Relaxed structures: P-3m1 Sb2Te(0001) on Fm-3m Cu(100)

6 cells of Sb2Te(0001) on 15 of Cu(100), with [1-100] along [011]; the film is strained by +1.3% and −2.5% in the plane and +1.2% along its normal. The learned potential PET-MAD placed the film on the substrate, for up to three pairs of terminations. DFT then relaxed up to 6 Å on each side of the interface, with the rest of the substrate held and the rest of the film rigid, and the same atoms of each slab alone.

The interface (105 Cu, 36 Sb and 18 Te atoms), relaxed in r2SCAN+rVV10:
159
Lattice="7.5718 0 0 0 12.6197 0 0 0 40.96" pbc="T T F"
Cu 0 2.523 6.506
Cu 2.524 2.523 6.506
Cu 5.048 2.523 6.506
Cu 0 5.047 6.506
Cu 2.524 5.047 6.506
Cu 5.048 5.047 6.506
Cu 0 7.571 6.506
Cu 2.524 7.571 6.506
Cu 5.048 7.571 6.506
Cu 0 10.095 6.506
Cu 2.524 10.095 6.506
Cu 5.048 10.095 6.506
Cu 0 12.618 6.506
Cu 2.524 12.618 6.506
Cu 5.048 12.618 6.506
Cu 1.261 1.261 8.224
Cu 3.785 1.261 8.224
Cu 6.309 1.261 8.224
Cu 1.261 3.784 8.224
Cu 3.785 3.784 8.224
Cu 6.309 3.784 8.224
Cu 1.261 6.308 8.224
Cu 3.785 6.308 8.224
Cu 6.309 6.308 8.224
Cu 1.261 8.832 8.224
Cu 3.785 8.832 8.224
Cu 6.309 8.832 8.224
Cu 1.261 11.356 8.224
Cu 3.785 11.356 8.224
Cu 6.309 11.356 8.224
Cu 0.001 0.001 10.002
Cu 2.525 0.001 10.002
Cu 5.048 0.001 10.002
Cu 0.001 2.525 10.002
Cu 2.525 2.525 10.002
Cu 5.048 2.525 10.002
Cu 0.001 5.049 10.002
Cu 2.525 5.049 10.002
Cu 5.048 5.049 10.002
Cu 0.001 7.573 10.002
Cu 2.525 7.573 10.002
Cu 5.048 7.573 10.002
Cu 0.001 10.097 10.002
Cu 2.525 10.097 10.002
Cu 5.048 10.097 10.002
Cu 1.262 1.262 11.756
Cu 3.786 1.262 11.756
Cu 6.31 1.262 11.756
Cu 1.262 3.786 11.756
Cu 3.786 3.786 11.756
Cu 6.31 3.786 11.756
Cu 1.262 6.31 11.756
Cu 3.786 6.31 11.756
Cu 6.31 6.31 11.756
Cu 1.262 8.834 11.756
Cu 3.786 8.834 11.756
Cu 6.31 8.834 11.756
Cu 1.262 11.358 11.756
Cu 3.786 11.358 11.756
Cu 6.31 11.358 11.756
Cu 2.529 2.522 13.52
Cu 5.048 2.519 13.542
Cu 7.566 2.519 13.525
Cu 2.528 5.048 13.52
Cu 5.048 5.05 13.538
Cu 7.567 5.051 13.525
Cu 2.527 7.577 13.529
Cu 5.048 7.576 13.531
Cu 7.571 7.574 13.532
Cu 2.536 10.097 13.523
Cu 7.56 10.097 13.525
Cu -0.001 12.617 13.534
Cu 2.526 12.615 13.532
Cu 5.048 12.616 13.533
Cu 5.051 10.097 13.553
Cu 1.266 1.268 15.308
Cu 3.774 1.256 15.308
Cu 6.32 1.252 15.318
Cu 1.261 3.784 15.277
Cu 3.774 3.786 15.309
Cu 6.318 3.785 15.308
Cu 1.267 6.304 15.304
Cu 3.775 6.315 15.302
Cu 6.317 6.317 15.311
Cu 1.262 8.849 15.292
Cu 3.786 8.831 15.326
Cu 6.314 8.826 15.331
Cu 1.263 11.34 15.299
Cu 3.785 11.363 15.329
Cu 6.316 11.367 15.335
Cu 5.044 2.543 17.03
Cu 5.043 5.031 17.034
Cu 5.05 10.096 17.047
Cu 0.004 0.001 17.071
Cu 5.042 0.018 17.118
Cu 2.53 2.527 17.086
Cu 7.566 2.516 17.073
Cu 2.531 5.049 17.078
Cu 7.563 5.058 17.063
Cu 0 7.563 17.06
Cu 2.536 7.575 17.056
Cu 5.042 7.558 17.109
Cu 0.002 10.089 17.094
Cu 2.525 10.091 17.101
Cu 2.535 12.614 17.061
Sb 1.223 3.827 19.124
Sb 1.255 8.101 19.287
Sb 1.266 12.226 19.323
Sb 5.007 1.69 19.408
Sb 5.002 5.988 19.392
Sb 5.052 10.153 19.521
Sb 2.494 1.764 20.886
Sb 6.323 3.843 20.914
Sb 2.485 5.927 20.862
Sb 2.514 10.151 20.947
Sb 6.336 8.032 20.995
Sb 6.337 12.267 21.005
Sb 0.034 1.755 23.203
Sb 3.845 3.847 23.153
Sb 0.036 5.931 23.202
Sb 3.826 8.029 23.16
Sb 0.024 10.15 23.205
Sb 3.822 12.272 23.162
Sb 5.105 1.739 24.737
Sb 1.319 3.842 24.737
Sb 5.105 5.946 24.737
Sb 1.319 8.049 24.737
Sb 5.105 10.152 24.737
Sb 1.319 12.255 24.737
Te 2.539 1.74 27.346
Te 6.325 3.843 27.346
Te 2.539 5.946 27.346
Te 6.325 8.05 27.346
Te 2.539 10.153 27.346
Te 6.325 12.256 27.346
Sb 0.026 1.74 29.05
Sb 3.812 3.844 29.05
Sb 0.026 5.947 29.05
Sb 3.812 8.05 29.05
Sb 0.026 10.153 29.05
Sb 3.812 12.257 29.05
Te 5.129 1.74 30.983
Te 1.343 3.843 30.983
Te 5.129 5.946 30.983
Te 1.343 8.05 30.983
Te 5.129 10.153 30.983
Te 1.343 12.256 30.983
Sb 2.656 1.745 32.958
Sb 6.442 3.848 32.958
Sb 2.656 5.951 32.958
Sb 6.442 8.055 32.958
Sb 2.656 10.158 32.958
Sb 6.442 12.261 32.958
Te 0.151 1.739 34.645
Te 3.937 3.842 34.645
Te 0.151 5.945 34.645
Te 3.937 8.048 34.645
Te 0.151 10.152 34.645
Te 3.937 12.255 34.645

The strained slab of P-3m1 Sb2Te(0001) alone (36 Sb and 18 Te atoms), relaxed in r2SCAN+rVV10:
54
Lattice="7.5718 0 0 0 12.6197 0 0 0 28.8" pbc="T T F"
Sb 5.047 1.737 6.732
Sb 1.261 3.84 6.734
Sb 5.047 5.944 6.735
Sb 1.261 8.049 6.734
Sb 5.047 10.153 6.734
Sb 1.261 12.255 6.732
Sb 2.535 1.737 8.265
Sb 6.32 3.84 8.265
Sb 2.533 5.944 8.265
Sb 6.32 8.049 8.265
Sb 2.534 10.153 8.265
Sb 6.321 12.255 8.266
Sb 0.06 1.738 10.609
Sb 3.846 3.841 10.608
Sb 0.06 5.944 10.608
Sb 3.846 8.048 10.608
Sb 0.06 10.151 10.609
Sb 3.846 12.254 10.609
Sb 5.124 1.738 12.134
Sb 1.338 3.841 12.134
Sb 5.124 5.944 12.134
Sb 1.338 8.048 12.134
Sb 5.124 10.151 12.134
Sb 1.338 12.254 12.134
Te 2.559 1.739 14.744
Te 6.345 3.842 14.744
Te 2.559 5.945 14.744
Te 6.345 8.049 14.744
Te 2.559 10.152 14.744
Te 6.345 12.255 14.744
Sb 0.045 1.739 16.448
Sb 3.831 3.842 16.448
Sb 0.045 5.946 16.448
Sb 3.831 8.049 16.448
Sb 0.045 10.152 16.448
Sb 3.831 12.256 16.448
Te 5.149 1.739 18.381
Te 1.363 3.842 18.381
Te 5.149 5.945 18.381
Te 1.363 8.049 18.381
Te 5.149 10.152 18.381
Te 1.363 12.255 18.381
Sb 2.675 1.744 20.355
Sb 6.461 3.847 20.355
Sb 2.675 5.95 20.355
Sb 6.461 8.053 20.355
Sb 2.675 10.157 20.355
Sb 6.461 12.26 20.355
Te 0.17 1.738 22.043
Te 3.956 3.841 22.043
Te 0.17 5.944 22.043
Te 3.956 8.047 22.043
Te 0.17 10.151 22.043
Te 3.956 12.254 22.043

The interface (105 Cu, 36 Sb and 18 Te atoms), relaxed in r2SCAN+rVV10:
159
Lattice="7.5718 0 0 0 12.6197 0 0 0 43.2" pbc="T T F"
Cu 0 2.523 7.534
Cu 2.524 2.523 7.534
Cu 5.048 2.523 7.534
Cu 0 5.047 7.534
Cu 2.524 5.047 7.534
Cu 5.048 5.047 7.534
Cu 0 7.571 7.534
Cu 2.524 7.571 7.534
Cu 5.048 7.571 7.534
Cu 0 10.095 7.534
Cu 2.524 10.095 7.534
Cu 5.048 10.095 7.534
Cu 0 12.618 7.534
Cu 2.524 12.618 7.534
Cu 5.048 12.618 7.534
Cu 1.261 1.261 9.252
Cu 3.785 1.261 9.252
Cu 6.309 1.261 9.252
Cu 1.261 3.784 9.252
Cu 3.785 3.784 9.252
Cu 6.309 3.784 9.252
Cu 1.261 6.308 9.252
Cu 3.785 6.308 9.252
Cu 6.309 6.308 9.252
Cu 1.261 8.832 9.252
Cu 3.785 8.832 9.252
Cu 6.309 8.832 9.252
Cu 1.261 11.356 9.252
Cu 3.785 11.356 9.252
Cu 6.309 11.356 9.252
Cu 0.001 0.001 11.03
Cu 2.525 0.001 11.03
Cu 5.048 0.001 11.03
Cu 0.001 2.525 11.03
Cu 2.525 2.525 11.03
Cu 5.048 2.525 11.03
Cu 0.001 5.049 11.03
Cu 2.525 5.049 11.03
Cu 5.048 5.049 11.03
Cu 0.001 7.573 11.03
Cu 2.525 7.573 11.03
Cu 5.048 7.573 11.03
Cu 0.001 10.097 11.03
Cu 2.525 10.097 11.03
Cu 5.048 10.097 11.03
Cu 1.262 1.262 12.784
Cu 3.786 1.262 12.784
Cu 6.31 1.262 12.784
Cu 1.262 3.786 12.784
Cu 3.786 3.786 12.784
Cu 6.31 3.786 12.784
Cu 1.262 6.31 12.784
Cu 3.786 6.31 12.784
Cu 6.31 6.31 12.784
Cu 1.262 8.834 12.784
Cu 3.786 8.834 12.784
Cu 6.31 8.834 12.784
Cu 1.262 11.358 12.784
Cu 3.786 11.358 12.784
Cu 6.31 11.358 12.784
Cu 2.519 2.527 14.555
Cu 5.048 2.529 14.553
Cu 7.569 2.527 14.555
Cu 0.001 5.056 14.573
Cu 2.515 5.053 14.556
Cu 5.055 5.052 14.556
Cu 0 7.571 14.569
Cu 2.524 7.57 14.566
Cu 5.048 7.57 14.566
Cu 0 10.086 14.571
Cu 2.516 10.088 14.555
Cu 5.053 10.09 14.554
Cu 2.519 12.617 14.553
Cu 5.048 12.615 14.551
Cu 7.569 12.618 14.555
Cu 1.257 1.262 16.33
Cu 3.785 1.259 16.324
Cu 6.3 1.262 16.324
Cu 1.259 3.786 16.347
Cu 3.781 3.794 16.316
Cu 6.309 3.787 16.344
Cu 3.785 6.296 16.349
Cu 3.784 8.84 16.349
Cu 3.781 11.347 16.313
Cu 1.261 11.356 16.341
Cu 6.306 11.355 16.339
Cu 1.272 6.316 16.371
Cu 6.303 6.314 16.362
Cu 1.272 8.826 16.366
Cu 6.3 8.827 16.357
Cu 2.5 0.018 18.071
Cu 5.061 0.006 18.076
Cu 2.498 2.501 18.07
Cu 5.061 2.51 18.072
Cu 7.559 2.533 18.107
Cu 2.522 5.033 18.129
Cu 5.05 5.029 18.124
Cu 7.57 5.043 18.081
Cu 2.52 7.57 18.118
Cu 5.061 7.567 18.101
Cu 7.568 7.578 18.149
Cu 2.518 10.102 18.122
Cu 5.049 10.105 18.12
Cu 7.566 10.11 18.072
Cu 7.561 12.607 18.093
Te 3.77 3.431 20.177
Te 3.764 11.612 20.153
Te 7.523 1.209 20.411
Te 3.823 7.506 20.409
Te 7.565 9.568 20.529
Te 0.003 5.43 20.561
Sb 5.038 1.204 22.092
Sb 1.316 3.293 22.227
Sb 5.078 5.398 22.197
Sb 5.071 9.624 22.175
Sb 1.306 11.716 22.219
Sb 1.326 7.507 22.3
Te 6.352 3.266 24.125
Te 6.329 7.515 24.132
Te 6.357 11.75 24.126
Te 2.569 1.193 24.183
Te 2.549 5.383 24.161
Te 2.551 9.637 24.161
Sb 0.093 1.198 26.134
Sb 3.879 3.302 26.134
Sb 0.093 5.405 26.134
Sb 3.879 7.508 26.134
Sb 0.093 9.611 26.134
Sb 3.879 11.715 26.134
Te 5.151 1.199 27.839
Te 1.365 3.302 27.839
Te 5.151 5.405 27.839
Te 1.365 7.508 27.839
Te 5.151 9.612 27.839
Te 1.365 11.715 27.839
Sb 2.583 1.202 30.444
Sb 6.369 3.305 30.444
Sb 2.583 5.408 30.444
Sb 6.369 7.511 30.444
Sb 2.583 9.615 30.444
Sb 6.369 11.718 30.444
Sb 0.087 1.2 31.966
Sb 3.873 3.303 31.966
Sb 0.087 5.407 31.966
Sb 3.873 7.51 31.966
Sb 0.087 9.613 31.966
Sb 3.873 11.716 31.966
Sb 5.185 1.202 34.288
Sb 1.399 3.306 34.288
Sb 5.185 5.409 34.288
Sb 1.399 7.512 34.288
Sb 5.185 9.616 34.288
Sb 1.399 11.719 34.288
Sb 2.688 1.201 35.814
Sb 6.474 3.304 35.814
Sb 2.688 5.407 35.814
Sb 6.474 7.511 35.814
Sb 2.688 9.614 35.814
Sb 6.474 11.717 35.814

The strained slab of P-3m1 Sb2Te(0001) alone (36 Sb and 18 Te atoms), relaxed in r2SCAN+rVV10:
54
Lattice="7.5718 0 0 0 12.6197 0 0 0 28.8" pbc="T T F"
Te 7.551 1.191 6.738
Te 3.765 3.293 6.737
Te 7.551 5.396 6.737
Te 3.765 7.5 6.738
Te 7.551 9.604 6.739
Te 3.765 11.707 6.739
Sb 5.054 1.19 8.42
Sb 1.268 3.293 8.42
Sb 5.053 5.395 8.419
Sb 1.267 7.499 8.42
Sb 5.053 9.603 8.42
Sb 1.267 11.707 8.42
Te 2.565 1.19 10.395
Te 6.351 3.293 10.394
Te 2.565 5.396 10.394
Te 6.35 7.499 10.394
Te 2.564 9.603 10.394
Te 6.35 11.706 10.395
Sb 0.102 1.189 12.362
Sb 3.888 3.292 12.362
Sb 0.102 5.396 12.362
Sb 3.888 7.499 12.362
Sb 0.102 9.602 12.362
Sb 3.888 11.706 12.362
Te 5.16 1.19 14.067
Te 1.374 3.293 14.067
Te 5.16 5.396 14.067
Te 1.374 7.499 14.067
Te 5.16 9.603 14.067
Te 1.374 11.706 14.067
Sb 2.592 1.192 16.672
Sb 6.378 3.295 16.672
Sb 2.592 5.399 16.672
Sb 6.378 7.502 16.672
Sb 2.592 9.605 16.672
Sb 6.378 11.709 16.672
Sb 0.096 1.191 18.194
Sb 3.882 3.294 18.194
Sb 0.096 5.397 18.194
Sb 3.882 7.501 18.194
Sb 0.096 9.604 18.194
Sb 3.882 11.707 18.194
Sb 5.194 1.193 20.516
Sb 1.408 3.296 20.516
Sb 5.194 5.4 20.516
Sb 1.408 7.503 20.516
Sb 5.194 9.606 20.516
Sb 1.408 11.71 20.516
Sb 2.697 1.192 22.042
Sb 6.483 3.295 22.042
Sb 2.697 5.398 22.042
Sb 6.483 7.502 22.042
Sb 2.697 9.605 22.042
Sb 6.483 11.708 22.042
